Relaxed crystal structures

Ba3PdIn2 (Pnma), relaxed in r2SCAN:
{"group": "Pnma", "cell": {"a": 14.039, "b": 4.493, "c": 14.722}, "sites": [["Ba", "4c", 0.3825, 0.25, 0.454], ["Ba", "4c", 0.0516, 0.25, 0.3754], ["Ba", "4c", 0.222, 0.25, 0.7068], ["Pd", "4c", 0.1324, 0.25, 0.1255], ["In", "4c", 0.4725, 0.25, 0.6848], ["In", "4c", 0.3028, 0.25, 0.0153]]}

Ba3PdSb2 (Pnma), relaxed in r2SCAN:
{"group": "Pnma", "cell": {"a": 13.55, "b": 4.92, "c": 13.212}, "sites": [["Ba", "4c", 0.3848, 0.25, 0.4495], ["Ba", "4c", 0.0555, 0.25, 0.3762], ["Ba", "4c", 0.2222, 0.25, 0.6994], ["Pd", "4c", 0.1223, 0.25, 0.1356], ["Sb", "4c", 0.4774, 0.25, 0.6903], ["Sb", "4c", 0.2982, 0.25, 0.0123]]}

CaMgAg (Pnma), relaxed in r2SCAN:
{"group": "Pnma", "cell": {"a": 7.527, "b": 4.453, "c": 8.882}, "sites": [["Ca", "4c", 0.0357, 0.25, 0.1763], ["Mg", "4c", 0.1374, 0.25, 0.5593], ["Ag", "4c", 0.2651, 0.25, 0.8714]]}

Pd7Au3 (C2/m), relaxed in r2SCAN:
{"group": "C2/m", "cell": {"a": 14.382, "b": 3.957, "c": 5.62, "beta": 101.24}, "sites": [["Pd", "2a", 0, 0, 0], ["Pd", "4i", 0.1997, 0, 0.5976], ["Pd", "4i", 0.4007, 0, 0.2016], ["Pd", "4i", 0.4006, 0, 0.7012], ["Au", "2c", 0, 0, 0.5], ["Au", "4i", 0.199, 0, 0.1018]]}
